Relaxed point defects in Na2MoTe4O12 (C2/c)

Each is one defect in a periodic cell, named by the atoms that it adds and removes. Nearby atoms may have rearranged, and its site needn't be the most stable one. Unless it was free, the lattice is the bulk crystal's, which may come from another functional.

Na in place of one Mo atom (Mo5Na13O72Te24, charge -5), loosely relaxed in r2SCAN:
114
Lattice="-2.8698 0 10.953 8.679 -8.7125 -0.0543 8.679 8.7125 -0.0543" pbc="T T T"
O 12.667 3.421 0.526
Te 5.881 -4.976 0.718
Te 5.728 1.028 0.651
O 11.232 -5.785 0.842
O 12.696 -2.314 0.786
Te 14.514 -1.793 0.769
O 4.001 0.354 0.823
Te 10.045 -4.215 0.928
Te 1.136 -1.035 0.937
O 11.278 0.116 0.928
O 8.828 -8.175 0.994
O 2.705 -2.908 1.02
Te 10.106 1.685 0.996
O 8.481 -5.08 1.254
O 8.562 0.78 1.447
O 8.41 6.508 1.376
O 8.669 -1.985 1.517
O 14.787 2.097 1.457
O 8.701 3.789 1.566
O 6.321 -0.57 1.708
O 6.256 5.256 1.78
Na 4.239 -1.642 2.32
Na 13.086 1.296 2.623
Na 4.297 4.295 2.632
Na 7.962 -6.927 2.685
O 5.229 -3.862 2.716
O 10.691 -3.86 2.653
O 1.89 -0.873 2.713
Mo 7.961 -0.915 2.684
O 14.031 -0.874 2.655
Na 2.836 1.296 2.748
O 5.139 2.091 2.674
O 10.783 2.091 2.695
Na 11.625 4.296 2.736
Mo 7.961 4.906 2.683
Na 11.683 -1.643 3.05
O 9.666 5.257 3.588
O 9.599 -0.57 3.662
O 7.253 -1.986 3.848
O 7.221 3.79 3.801
O 7.359 0.779 3.923
O 1.134 2.097 3.913
O 7.513 6.509 3.99
O 7.439 -5.082 4.117
O 13.218 -2.911 4.348
O 7.092 -8.175 4.373
Te 5.876 -4.216 4.442
Te 14.786 -1.035 4.431
O 4.643 0.118 4.441
Te 5.816 1.685 4.373
O 4.69 -5.786 4.528
O 11.92 0.353 4.545
O 3.225 -2.312 4.582
Te 1.407 -1.793 4.599
Te 10.041 -4.976 4.652
Te 10.194 1.028 4.719
O 3.255 3.42 4.842
Te 4.255 4.909 6.032
Te 4.302 -0.995 6.109
Te 13.102 1.798 6.162
O 11.287 2.342 6.155
O 2.571 -0.349 6.295
O 9.846 5.786 6.3
O 11.221 -3.147 6.35
O 9.838 -0.06 6.405
Te 8.67 4.24 6.415
O 9.703 -5.857 6.465
Te 8.682 -1.644 6.475
Te -0.109 1.228 6.466
O 7.032 -6.568 6.911
O 7.122 -0.746 6.898
O 7.147 5.134 6.944
O 7.262 -3.811 7.034
O 7.231 2.011 6.993
O 7.263 7.909 6.985
O 4.856 -5.27 7.215
O 4.891 0.582 7.187
O 4.937 6.513 7.175
Na 11.641 -1.391 8.027
Na 2.855 1.558 7.963
O 9.405 3.696 8.016
Na 2.915 -4.261 8.113
O 3.769 -2.036 8.122
O 12.521 0.879 8.077
Mo 6.525 -4.909 8.162
Na 10.138 -4.261 8.209
O 9.284 -2.037 8.2
O 0.533 0.877 8.246
Mo 6.526 0.943 8.161
Mo 6.526 6.817 8.161
Na 1.411 -1.391 8.294
O 3.648 3.695 8.305
Na 10.198 1.558 8.358
O 8.196 -5.268 9.107
O 8.163 0.582 9.135
O 8.114 6.514 9.146
O 5.79 -3.81 9.29
O 5.823 2.011 9.33
O 5.789 7.91 9.336
O 6.02 -6.566 9.416
O 5.931 -0.746 9.425
O 5.904 5.134 9.378
Te 4.371 -1.643 9.847
O 3.349 -5.856 9.859
O 3.216 -0.058 9.916
Te 13.161 1.228 9.859
Te 4.381 4.24 9.906
O 1.831 -3.147 9.971
O 10.482 -0.35 10.029
O 3.204 5.785 10.021
Te 8.75 -0.996 10.212
Te -0.049 1.8 10.161
O 1.765 2.344 10.168
Te 8.797 4.909 10.29

Na in place of one Mo atom (Mo5Na13O72Te24, charge -4, atomic moments summing to 0.8 μB), loosely relaxed in r2SCAN:
114
Lattice="-2.8698 0 10.953 8.679 -8.7125 -0.0543 8.679 8.7125 -0.0543" pbc="T T T"
O 12.68 3.417 0.49
Te 5.899 -4.972 0.748
O 12.674 -2.424 0.716
Te 14.474 -1.864 0.684
Te 5.744 1.034 0.652
O 11.253 -5.772 0.847
O 4.005 0.377 0.812
Te 10.038 -4.209 0.936
O 11.274 0.056 0.93
O 2.74 -2.925 1.033
Te 1.14 -1.027 0.978
Te 10.128 1.641 0.99
O 8.869 -8.164 1.082
O 8.495 -5.095 1.288
O 8.412 6.51 1.41
O 8.678 -2.004 1.528
O 8.572 0.76 1.452
O 14.774 2.115 1.5
O 8.716 3.767 1.513
O 6.328 -0.575 1.699
O 6.266 5.215 1.736
Na 4.26 -1.653 2.332
O 13.905 -0.962 2.606
Na 4.316 4.297 2.61
Mo 7.99 4.879 2.633
Na 7.948 -6.903 2.73
O 5.23 -3.885 2.713
O 10.705 -3.849 2.662
O 1.931 -0.899 2.737
Mo 7.961 -0.927 2.687
Na 2.855 1.287 2.734
Na 13.103 1.282 2.668
O 5.145 2.088 2.676
O 10.81 2.066 2.681
Na 11.618 4.287 2.761
Na 11.604 -1.623 2.953
O 9.644 5.259 3.586
O 9.594 -0.591 3.678
O 7.24 -1.999 3.844
O 7.238 3.789 3.768
O 7.367 0.767 3.923
O 1.182 2.154 3.884
O 7.463 6.507 3.993
O 7.427 -5.119 4.148
Te 14.662 -1.161 4.329
O 15.406 0.552 4.326
Te 5.874 -4.221 4.449
O 13.289 -2.782 4.423
O 4.647 0.12 4.443
Te 5.828 1.679 4.37
O 4.659 -5.762 4.552
Te 10.069 -4.92 4.615
O 3.235 -2.342 4.599
Te 1.431 -1.8 4.618
O 11.935 0.324 4.56
Te 10.21 1.008 4.732
O 3.295 3.553 4.793
Te 4.315 -0.996 6.112
Te 13.106 1.814 6.171
O 11.282 2.322 6.165
Te 4.274 4.915 6.158
O 2.572 -0.359 6.272
O 9.851 5.777 6.31
O 11.24 -3.131 6.381
O 9.829 -0.068 6.412
Te 8.663 4.239 6.416
O 9.757 -5.839 6.457
Te 8.659 -1.645 6.471
Te -0.083 1.294 6.477
O 7.051 -6.533 6.938
O 7.106 -0.741 6.897
O 7.138 5.142 6.939
O 7.233 7.907 6.918
O 7.249 -3.789 7.046
O 7.237 2.008 6.997
O 4.855 -5.26 7.238
O 4.885 0.589 7.19
O 4.914 6.525 7.192
Na 11.61 -1.356 8.025
Na 2.87 1.551 7.984
O 9.397 3.689 8.015
Na 2.903 -4.248 8.118
O 3.783 -2.025 8.121
O 12.504 0.887 8.1
Mo 6.523 -4.888 8.181
Na 10.141 -4.249 8.227
O 9.262 -2.042 8.196
O 0.561 0.873 8.211
Mo 6.523 0.948 8.162
O 3.681 3.712 8.245
Mo 6.567 6.847 8.155
Na 1.434 -1.391 8.284
Na 10.186 1.562 8.37
O 8.205 -5.244 9.12
O 8.161 0.576 9.14
O 8.12 6.55 9.114
O 5.799 -3.793 9.322
O 5.818 2.032 9.321
O 5.822 7.95 9.31
O 6.027 -6.548 9.43
O 5.931 -0.727 9.435
O 5.913 5.152 9.378
O 3.358 -5.855 9.878
Te 4.374 -1.634 9.852
O 3.22 -0.045 9.913
Te 13.164 1.243 9.858
Te 4.412 4.216 9.875
O 1.838 -3.134 9.967
O 10.466 -0.411 10.037
O 3.203 5.756 9.97
Te 8.713 -1.031 10.184
Te -0.032 1.833 10.184
O 1.785 2.361 10.156
Te 8.825 4.891 10.306

Te in place of one O atom (Mo6Na12O71Te25, charge +2), loosely relaxed in r2SCAN:
114
Lattice="-2.8698 0 10.953 8.679 -8.7125 -0.0543 8.679 8.7125 -0.0543" pbc="T T T"
Te 14.47 -1.799 0.635
Te 5.798 -4.848 0.662
O 12.705 -2.456 0.714
O 3.948 0.54 0.707
Te 5.746 1.051 0.725
O 11.141 -5.717 0.846
O 12.731 3.222 0.751
O 11.163 -0.062 0.927
Te 9.985 1.511 0.946
O 2.632 -2.88 0.975
Te 1.455 -1.332 1.007
Te 10.024 -4.105 1.05
O 8.908 -7.757 1.296
O 8.414 0.655 1.403
O 8.567 6.506 1.386
O 8.688 3.743 1.462
O 8.597 -2.097 1.594
O 6.409 -6.454 1.706
O 8.509 -4.99 1.671
O 6.339 5.245 1.675
O 6.217 -0.582 1.756
Na 13.008 1.352 2.406
Mo 8.108 -6.861 2.532
Na 4.416 4.284 2.496
Na 4.339 -1.619 2.604
Mo 7.958 4.823 2.616
O 5.273 -3.85 2.73
O 10.792 -3.715 2.713
Mo 7.85 -0.989 2.703
O 2.072 -0.916 2.735
O 13.853 -0.877 2.672
O 10.619 1.908 2.669
O 5.211 1.956 2.665
Na 11.526 4.12 2.66
Na 2.885 1.369 2.755
Na 11.587 -1.522 2.864
O 7.444 -8.099 3.554
O 9.559 -0.589 3.626
O 9.665 5.101 3.584
O 9.569 -6.437 3.693
O 7.244 3.734 3.763
O 7.155 -2.042 3.884
O 7.513 6.491 3.896
O 7.383 0.693 3.98
Te 14.679 -1.27 4.314
Te 5.824 1.635 4.408
O 12.931 3.097 4.43
O 3.407 3.268 4.355
O 7.027 -5.431 4.468
Te 5.498 -4.145 4.531
O 4.851 5.864 4.509
O 3.327 -2.591 4.621
Te 1.537 -2.06 4.642
O 4.715 0.058 4.561
Te 9.809 1.059 4.594
Te 10.413 -4.777 4.669
O 11.691 0.636 4.753
O 11.39 -3.437 6.03
Te 7.029 -6.66 6.109
Te 12.553 1.949 6.102
Te 0.898 0.974 6.212
Te 4.562 4.808 6.204
Te 4.457 -1.002 6.308
O 2.657 -0.463 6.334
O 9.587 0.011 6.306
O 1.744 2.692 6.373
O 10.897 2.691 6.392
O 9.844 5.671 6.356
Te 8.538 -1.627 6.474
Te 8.62 4.169 6.466
O 7.083 5.146 6.878
O 7.001 -0.724 6.985
O 7.362 7.864 7.013
O 7.044 -3.527 7.141
O 7.258 2.036 7.065
O 4.78 -4.995 7.207
O 4.907 6.426 7.202
O 4.881 0.605 7.3
Na 11.597 -1.386 7.983
Na 2.806 -4.159 8.062
O 9.339 -1.997 8.124
O 0.836 0.818 8.058
O 12.259 0.817 8.092
Mo 6.315 -4.672 8.234
O 3.836 -1.996 8.221
Mo 6.563 0.97 8.242
O 9.183 3.829 8.228
O 3.852 3.931 8.166
Mo 6.614 6.81 8.155
Na 10.164 -4.253 8.309
Na 3.119 1.693 8.309
Na 10.041 1.601 8.372
Na 1.54 -1.332 8.523
O 5.92 -6.576 9.104
O 8.07 -5.126 9.05
O 8.233 6.399 9.142
O 8.182 0.564 9.188
O 5.828 7.919 9.243
O 5.803 2.062 9.362
O 5.992 -0.692 9.542
O 6.045 5.172 9.461
O 5.673 -3.774 9.587
Te 13.097 1.245 9.704
O 3.272 -5.881 9.917
Te 4.47 4.316 9.896
O 3.298 5.88 9.939
Te 4.431 -1.583 9.958
O 3.234 -0.037 9.986
Te 0.009 2.022 10.136
O 1.755 2.652 10.066
Te 8.691 4.749 10.149
O 1.818 -3.429 10.152
Te 8.708 -1.098 10.193
O 10.473 -0.444 10.151

Te in place of one O atom (Mo6Na12O71Te25, charge +4), loosely relaxed in r2SCAN:
114
Lattice="-2.8698 0 10.953 8.679 -8.7125 -0.0543 8.679 8.7125 -0.0543" pbc="T T T"
Te 5.681 -4.796 0.609
O 12.672 -2.435 0.72
Te 14.456 -1.809 0.651
O 12.634 3.245 0.698
O 4.032 0.528 0.766
Te 5.842 1.08 0.794
O 11.237 5.859 0.831
O 11.2 -0.033 0.923
O 11.2 -5.777 0.967
Te 1.353 -1.346 0.957
Te 9.989 1.508 0.954
Te 10.096 -4.16 1.089
O 8.496 6.431 1.309
O 8.438 0.608 1.404
O 8.536 -7.989 1.52
O 8.516 -5.097 1.505
O 8.615 3.683 1.497
O 8.617 -2.151 1.62
O 6.325 -6.371 1.716
O 6.284 5.228 1.695
O 6.256 -0.589 1.767
Na 4.255 -1.533 2.399
Na 12.989 1.341 2.443
Mo 8.015 -6.732 2.535
Na 4.413 4.232 2.543
O 5.086 -3.709 2.614
Na 11.47 4.126 2.597
Mo 7.908 4.811 2.612
Mo 7.879 -1.022 2.716
O 1.989 -0.938 2.683
O 13.872 -0.864 2.697
O 10.603 1.906 2.688
O 5.257 1.954 2.685
O 10.736 -3.749 2.789
Na 2.931 1.327 2.849
Na 11.59 -1.534 2.871
O 9.643 5.111 3.526
O 9.546 -6.416 3.575
O 9.57 -0.61 3.639
O 7.213 3.779 3.822
O 7.125 -2.062 3.88
O 7.525 6.56 3.852
O 7.222 -7.598 4.008
O 7.403 0.674 3.996
O 7.088 -5.022 4.197
Te 14.64 -1.316 4.347
Te 5.385 -3.92 4.413
Te 5.874 1.648 4.433
O 3.434 3.209 4.356
O 13 3.178 4.429
O 4.864 5.807 4.512
O 3.313 -2.558 4.57
Te 1.509 -2.064 4.57
O 4.708 0.1 4.6
Te 9.857 1.052 4.593
Te 10.458 -4.852 4.748
O 11.73 0.62 4.723
Te 7.188 -6.348 5.657
O 11.413 -3.505 6.039
Te 12.652 1.933 6.067
Te 4.475 -0.927 6.337
O 9.626 -0.048 6.32
O 10.981 2.655 6.341
Te 4.6 4.775 6.254
O 9.838 5.673 6.283
O 2.628 -0.364 6.389
Te 1.002 0.837 6.362
O 1.901 2.512 6.404
Te 8.601 4.193 6.417
Te 8.552 -1.637 6.454
O 7.249 -4.5 6.842
O 7.076 5.194 6.832
O 6.966 -0.808 6.987
O 7.312 1.975 6.988
O 7.292 7.956 6.967
O 4.898 6.436 7.188
O 4.9 0.65 7.322
O 4.778 -5.175 7.399
Na 2.784 -4.116 7.966
Na 11.562 -1.397 7.952
O 9.281 -2.086 8.112
O 12.301 0.827 8.055
Mo 6.598 6.879 8.121
O 3.853 -1.932 8.231
O 0.847 0.79 8.192
Mo 6.618 0.995 8.241
O 9.179 3.852 8.173
O 3.869 3.957 8.186
Na 10.046 1.637 8.295
Mo 6.32 -4.899 8.382
Na 10.149 -4.278 8.422
Na 3.182 1.735 8.388
Na 1.577 -1.311 8.79
O 8.221 6.438 9.076
O 8.071 -5.283 9.164
O 8.231 0.573 9.154
O 5.814 7.973 9.225
O 5.889 -6.555 9.349
O 5.932 -3.541 9.349
O 5.901 2.151 9.312
O 6.051 5.236 9.448
O 6.028 -0.6 9.563
Te 12.971 1.214 9.74
O 11.871 2.815 9.844
Te 4.501 4.353 9.913
Te 4.489 -1.531 9.962
O 3.287 -0.012 10.03
O 3.285 5.875 9.957
O 1.765 -3.427 10.127
O 10.498 -0.46 10.117
Te 8.616 4.757 10.071
Te 8.722 -1.083 10.2
O 1.796 2.619 10.158
Te 0.088 1.906 10.283

Te in place of one O atom (Mo6Na12O71Te25, charge +6), loosely relaxed in r2SCAN:
114
Lattice="-2.8698 0 10.953 8.679 -8.7125 -0.0543 8.679 8.7125 -0.0543" pbc="T T T"
Te 5.777 -4.69 0.746
O 12.656 -2.474 0.663
Te 14.44 -1.918 0.659
O 12.723 3.289 0.736
O 4.006 0.697 0.78
Te 5.895 1.133 0.801
O 11.217 5.761 0.809
O 11.135 -0.021 0.863
Te 9.914 1.491 0.852
O 11.353 -5.615 1.029
Te 1.336 -1.422 0.974
Te 10.024 -4.119 1.067
O 8.461 6.393 1.327
O 8.566 -5.164 1.41
O 8.353 0.597 1.352
O 8.607 3.662 1.47
O 8.585 -7.906 1.581
O 8.512 -2.148 1.602
O 6.339 -6.433 1.674
O 6.26 5.134 1.724
O 6.158 -0.536 1.799
Na 12.945 1.263 2.15
O 5.119 -3.7 2.635
O 13.845 -0.908 2.631
O 10.523 1.927 2.58
Na 11.521 4.117 2.648
Na 4.303 4.248 2.552
Mo 7.901 4.752 2.612
Na 4.247 -1.508 2.701
O 1.944 -1.028 2.717
Mo 7.807 -1.008 2.685
O 5.249 2.041 2.722
Mo 7.936 -6.788 2.753
O 10.638 -3.728 2.809
Na 11.544 -1.54 2.766
Na 2.896 1.354 2.949
O 9.658 5.145 3.532
O 9.522 -0.572 3.561
O 9.58 -6.409 3.721
O 7.315 3.677 3.848
O 7.217 -7.824 3.942
O 7.325 -5.048 3.889
O 7.067 -2.065 3.864
O 7.433 6.457 3.875
O 7.378 0.677 4.017
O 4.528 -5.672 4.275
Te 5.832 -4.088 4.326
Te 14.552 -1.37 4.304
O 4.713 5.78 4.422
O 4.541 0.224 4.55
O 11.703 0.689 4.523
Te 9.756 1.107 4.453
Te 5.857 1.697 4.457
Te 1.265 -1.984 4.595
O 3.235 3.346 4.603
Te 10.154 -4.713 4.684
O 3.127 -2.139 4.848
Te 12.771 1.858 5.657
O 11.263 -3.381 6.105
Te 4.343 4.663 6.089
O 9.654 0.164 6.217
Te 4.207 -0.801 6.263
Te 0.653 1.015 6.256
O 9.747 5.641 6.263
Te 8.594 -1.491 6.424
O 11.375 2.772 6.393
Te 8.852 3.945 6.423
O 1.281 2.767 6.506
O 2.343 0.07 6.686
O 7.425 7.471 6.761
O 7.018 -0.648 6.921
O 7.169 4.759 6.882
O 7.295 -3.392 7.001
O 7.349 2.064 6.957
O 5.019 6.254 7.132
O 4.882 0.781 7.213
O 5.793 -5.704 7.254
Mo 6.781 6.311 7.887
Na 11.73 -1.488 8.012
O -0.106 0.934 7.992
Te 6.169 -7.997 8.062
Na 3.034 -4.219 8.123
O 9.417 -1.814 8.084
Mo 6.586 1.042 8.141
O 3.817 3.89 8.124
Mo 6.669 -4.457 8.216
O 3.663 -1.824 8.185
Na 10.22 1.47 8.23
O 9.434 3.688 8.171
Na 3.13 1.716 8.301
Na 10.18 -4.187 8.354
O 12.788 0.675 8.391
Na 1.453 -1.31 8.6
O 8.333 6.127 8.968
O 8.209 0.649 9.12
O 6.224 7.845 9.077
O 8.067 -5.01 9.22
O 5.547 -3.618 9.254
O 5.878 2.177 9.261
O 5.964 -0.583 9.443
O 6.036 5.179 9.452
O 6.019 -6.956 9.71
Te 4.468 4.253 9.843
Te 4.423 -1.491 9.882
O 3.285 5.8 9.937
O 3.354 -5.879 9.97
O 1.835 2.647 10.044
Te 8.752 -1.002 10.083
O 10.529 -0.343 10.143
O 3.227 0.068 10.05
O 1.865 -3.477 10.206
Te 8.757 4.588 10.159
Te 12.885 1.211 10.285
Te 0.163 1.994 10.464

Te in place of one O atom (Mo6Na12O71Te25, charge -2, atomic moments summing to 1.8 μB), loosely relaxed in r2SCAN:
114
Lattice="-2.8698 0 10.953 8.679 -8.7125 -0.0543 8.679 8.7125 -0.0543" pbc="T T T"
Te 5.81 -4.861 0.634
O 12.72 3.173 0.57
O 12.673 -2.414 0.663
Te 14.501 -1.958 0.662
O 3.994 0.638 0.779
Te 5.801 1.189 0.75
O 11.111 5.258 0.826
Te 10.123 6.969 0.823
O 11.294 -5.495 0.942
O 11.291 0.047 0.893
Te 10.071 1.588 0.961
Te 9.976 -4.018 1.084
Te 8.961 -7.893 1.182
O 8.547 0.624 1.327
O 8.494 6.146 1.286
O 8.479 -4.966 1.573
O 8.489 -2.085 1.611
O 6.25 -0.452 1.722
O 8.522 3.445 1.661
O 6.157 5.127 1.748
O 6.208 -6.318 1.839
Na 13.015 1.289 2.432
O 5.139 -3.654 2.596
O 2.164 -1.432 2.6
O 13.912 -0.913 2.643
Na 4.222 4.288 2.571
Mo 7.896 4.719 2.633
Na 4.432 -1.439 2.657
Mo 7.884 -0.89 2.729
O 10.738 1.964 2.671
O 5.174 2.136 2.663
O 10.68 -3.622 2.77
Na 11.582 4.142 2.798
Na 11.596 -1.478 2.859
Mo 7.762 -6.462 3.076
Na 2.904 1.405 3.052
O 9.536 -0.624 3.637
O 7.426 0.874 3.85
O 9.6 4.98 3.754
O 9.58 -6.253 3.88
O 7.051 -1.865 3.906
O 7.433 6.466 3.866
O 7.154 -7.742 4.04
O 7.07 3.647 4.019
O 7.321 -4.801 4.069
O 4.615 -5.634 4.332
Te 14.584 -1.343 4.34
Te 5.631 -4.003 4.367
O 4.639 0.194 4.447
Te 5.984 1.922 4.364
O 11.894 0.308 4.522
O 4.706 5.84 4.479
Te 1.474 -2.061 4.608
O 3.282 -2.534 4.71
Te 10.171 1.013 4.675
O 3.248 3.452 4.692
Te 10.161 -4.654 4.839
Te 13.083 1.878 6.027
O 11.262 2.415 5.978
Te 4.317 -0.81 6.083
O 2.539 -0.281 6.223
Te 4.431 4.762 6.191
O 11.356 -3.286 6.284
O 9.832 5.711 6.343
O 9.814 -0.089 6.367
Te 8.718 4.106 6.356
Te 8.582 -1.622 6.45
Te 0.081 1.37 6.565
O 1.241 2.965 6.59
O 7.191 -6.42 6.814
O 7.077 -0.669 6.908
O 7.171 4.983 6.898
O 7.136 -3.664 7.036
O 7.292 2.056 6.995
O 7.468 7.74 6.954
O 4.847 -5.216 7.066
O 4.889 0.72 7.214
O 5.004 6.383 7.179
Na 11.612 -1.367 7.823
O 12.469 0.919 7.771
Na 3 -4.165 8.02
O 9.477 3.665 8.019
O 9.288 -2.047 8.13
Na 2.92 1.597 8.106
Mo 6.701 6.69 8.107
Mo 6.493 -4.84 8.154
O 3.677 -1.917 8.206
Na 1.397 -1.341 8.177
Mo 6.545 1.003 8.163
Na 10.185 1.478 8.223
O 3.819 3.774 8.167
O 0.629 0.941 8.298
Na 10.186 -4.211 8.431
O 5.95 -6.621 9.132
O 8.109 -5.103 9.144
O 8.193 0.617 9.121
O 8.271 6.208 9.093
O 6.009 7.823 9.242
O 5.631 -3.865 9.304
O 5.872 2.109 9.333
O 5.951 -0.666 9.397
O 6.025 5.072 9.43
Te 13.136 1.129 9.614
Te 4.361 -1.488 9.873
O 12.011 2.716 9.883
Te 4.48 4.176 9.869
O 3.276 5.729 9.941
O 10.515 -0.412 9.983
O 3.25 0.11 9.976
Te 8.768 4.458 10.035
O 1.817 -3.509 10.1
Te 8.759 -1.01 10.135
O 1.803 2.657 10.168
Te 0.038 2.027 10.329

Te in place of one O atom (Mo6Na12O71Te25, charge +3, atomic moments summing to 0.7 μB), loosely relaxed in r2SCAN:
114
Lattice="-2.8698 0 10.953 8.679 -8.7125 -0.0543 8.679 8.7125 -0.0543" pbc="T T T"
Te 5.75 -4.828 0.636
Te 14.465 -1.793 0.628
O 12.696 -2.452 0.701
O 3.964 0.578 0.688
O 12.694 3.223 0.719
O 11.101 -5.753 0.831
Te 5.776 1.071 0.751
O 2.622 -2.867 0.929
O 11.17 -0.062 0.931
Te 1.434 -1.342 0.993
Te 9.979 1.501 0.954
Te 10.023 -4.129 1.068
O 8.559 6.464 1.345
O 8.409 0.63 1.393
O 8.705 -7.895 1.476
O 8.653 3.712 1.473
O 8.49 -5.036 1.646
O 8.577 -2.125 1.627
O 6.367 -6.416 1.733
O 6.322 5.241 1.665
O 6.207 -0.566 1.759
Na 12.988 1.34 2.411
Na 4.423 4.279 2.524
Mo 8.038 -6.784 2.586
Na 4.326 -1.603 2.566
Na 11.503 4.105 2.625
Mo 7.935 4.82 2.605
O 5.203 -3.812 2.704
O 10.778 -3.746 2.731
Mo 7.843 -0.99 2.719
O 2.063 -0.937 2.719
O 13.854 -0.879 2.681
O 10.603 1.896 2.681
O 5.211 1.955 2.666
Na 2.89 1.363 2.761
Na 11.572 -1.525 2.861
O 9.547 -0.601 3.635
O 9.654 5.086 3.562
O 9.564 -6.421 3.667
O 7.219 3.764 3.781
O 7.287 -7.819 3.88
O 7.104 -2.018 3.896
O 7.522 6.542 3.852
O 7.391 0.713 3.972
Te 14.645 -1.316 4.326
O 7.054 -5.275 4.412
Te 5.839 1.656 4.411
O 12.955 3.093 4.427
O 3.424 3.24 4.358
Te 5.417 -4.071 4.512
O 4.864 5.803 4.5
O 3.34 -2.626 4.588
Te 1.551 -2.096 4.612
O 4.728 0.081 4.594
Te 9.826 1.046 4.609
Te 10.438 -4.809 4.705
O 11.7 0.608 4.753
Te 7.096 -6.646 5.881
O 11.417 -3.477 6.051
Te 12.599 1.921 6.1
Te 0.997 0.875 6.24
Te 4.592 4.774 6.236
Te 4.507 -0.961 6.343
O 9.589 -0.021 6.315
O 9.866 5.655 6.331
O 2.678 -0.427 6.362
O 1.806 2.607 6.38
O 10.939 2.659 6.39
Te 8.628 4.164 6.446
Te 8.523 -1.642 6.474
O 7.106 5.171 6.844
O 6.981 -0.73 6.986
O 7.277 2.037 7.048
O 7.322 7.924 6.972
O 7.02 -3.605 7.119
O 4.792 -5.083 7.234
O 4.923 6.423 7.185
O 4.892 0.636 7.328
Na 11.587 -1.394 7.94
Na 2.818 -4.159 8.026
O 9.318 -2.025 8.122
O 0.855 0.776 8.076
O 12.285 0.81 8.075
Mo 6.625 6.84 8.126
O 3.871 -1.966 8.231
O 9.192 3.829 8.208
O 3.876 3.942 8.177
Mo 6.303 -4.693 8.279
Na 10.177 -4.254 8.341
Mo 6.596 0.996 8.256
Na 3.142 1.722 8.345
Na 10.066 1.6 8.366
Na 1.582 -1.347 8.589
O 8.06 -5.191 8.974
O 5.935 -6.582 9.129
O 8.246 6.415 9.096
O 8.206 0.573 9.182
O 5.843 7.93 9.231
O 5.846 2.104 9.362
O 6.065 5.195 9.44
O 5.686 -3.739 9.589
O 6.015 -0.655 9.559
Te 13.093 1.242 9.7
O 3.27 -5.885 9.912
Te 4.497 4.344 9.905
O 3.311 5.897 9.933
Te 4.456 -1.546 9.976
O 3.256 -0.011 10
O 1.742 2.684 10.046
O 1.809 -3.438 10.134
O 10.482 -0.448 10.143
Te 0.034 1.978 10.132
Te 8.669 4.751 10.105
Te 8.715 -1.099 10.2

Te in place of one O atom (Mo6Na12O71Te25, charge +1, atomic moments summing to 0.7 μB), loosely relaxed in r2SCAN:
114
Lattice="-2.8698 0 10.953 8.679 -8.7125 -0.0543 8.679 8.7125 -0.0543" pbc="T T T"
Te 5.777 -4.827 0.658
O 12.689 -2.439 0.725
Te 14.459 -1.798 0.661
O 3.963 0.511 0.705
Te 5.753 1.046 0.71
O 12.689 3.266 0.732
O 11.191 -5.74 0.866
O 11.167 -0.017 0.918
Te 9.991 1.553 0.947
O 11.263 5.846 0.926
Te 10.047 -4.141 1.013
Te 1.41 -1.306 1.023
O 8.825 -7.75 1.37
O 8.424 0.69 1.406
O 8.528 6.524 1.406
O 8.513 -5.018 1.544
O 8.63 -2.055 1.549
O 8.663 3.761 1.482
O 6.354 -6.458 1.664
O 6.312 5.25 1.697
O 6.235 -0.585 1.751
Na 12.988 1.367 2.42
Na 4.394 4.252 2.516
Mo 8.025 -6.817 2.596
O 5.207 -3.793 2.631
Na 4.311 -1.601 2.599
Mo 7.944 4.837 2.647
O 10.75 -3.754 2.715
Mo 7.875 -0.976 2.678
O 2.049 -0.897 2.74
O 13.83 -0.861 2.673
O 5.198 1.941 2.677
O 10.619 1.952 2.671
Na 11.546 4.174 2.735
Na 2.865 1.364 2.757
Na 11.577 -1.558 2.854
O 7.371 -8.062 3.613
O 9.583 -0.576 3.611
O 9.631 5.13 3.611
O 9.596 -6.442 3.672
O 7.202 -2.062 3.846
O 7.22 3.743 3.782
O 7.465 6.504 3.915
O 7.217 -5.285 4.042
O 7.386 0.682 3.979
Te 14.636 -1.254 4.326
Te 5.729 -4.208 4.371
Te 5.814 1.596 4.412
O 13.064 3.067 4.366
O 3.378 3.28 4.403
O 4.719 0.004 4.537
O 4.791 5.885 4.502
O 3.292 -2.573 4.632
Te 9.837 1.059 4.598
Te 10.341 -4.819 4.651
Te 1.514 -2.022 4.69
O 11.718 0.651 4.727
Te 12.592 2.011 6.05
O 11.345 -3.414 6.068
Te 4.496 4.813 6.19
Te 4.446 -1.082 6.268
O 2.66 -0.532 6.311
O 9.63 -0.003 6.301
Te 0.829 0.971 6.309
O 10.929 2.744 6.32
Te 6.987 -6.809 6.385
O 1.68 2.695 6.405
O 9.82 5.678 6.381
Te 8.573 -1.644 6.477
Te 8.617 4.15 6.479
O 7.058 5.066 6.916
O 7.035 -0.745 6.966
O 7.249 2.009 7.03
O 7.442 7.735 6.961
O 7.1 -3.543 7.156
O 4.91 6.421 7.198
O 4.798 -5.002 7.264
O 4.888 0.546 7.262
Na 11.621 -1.354 7.987
Na 2.802 -4.18 8.068
O 9.362 -1.99 8.137
O 12.313 0.862 8.072
Mo 6.623 6.778 8.144
O 3.839 -2.024 8.225
O 0.944 0.779 8.155
Mo 6.55 0.947 8.21
O 9.194 3.797 8.231
O 3.839 3.926 8.179
Mo 6.337 -4.66 8.253
Na 10.171 -4.256 8.294
Na 3.155 1.673 8.295
Na 10.071 1.598 8.354
Na 1.556 -1.39 8.53
O 8.102 -5.111 9.1
O 8.182 0.575 9.164
O 8.226 6.381 9.15
O 5.883 7.965 9.177
O 5.904 -6.482 9.307
O 5.787 2.044 9.324
O 6.005 -0.705 9.523
O 6.019 5.194 9.49
O 5.715 -3.713 9.592
Te 13.064 1.274 9.737
O 11.874 2.819 9.85
Te 4.45 4.32 9.907
Te 4.452 -1.605 9.953
O 3.268 -0.039 9.989
O 3.283 5.882 9.954
O 10.473 -0.423 10.144
Te 0.027 2.007 10.145
O 1.784 2.631 10.095
O 1.795 -3.405 10.158
Te 8.708 -1.07 10.184
Te 8.677 4.746 10.181
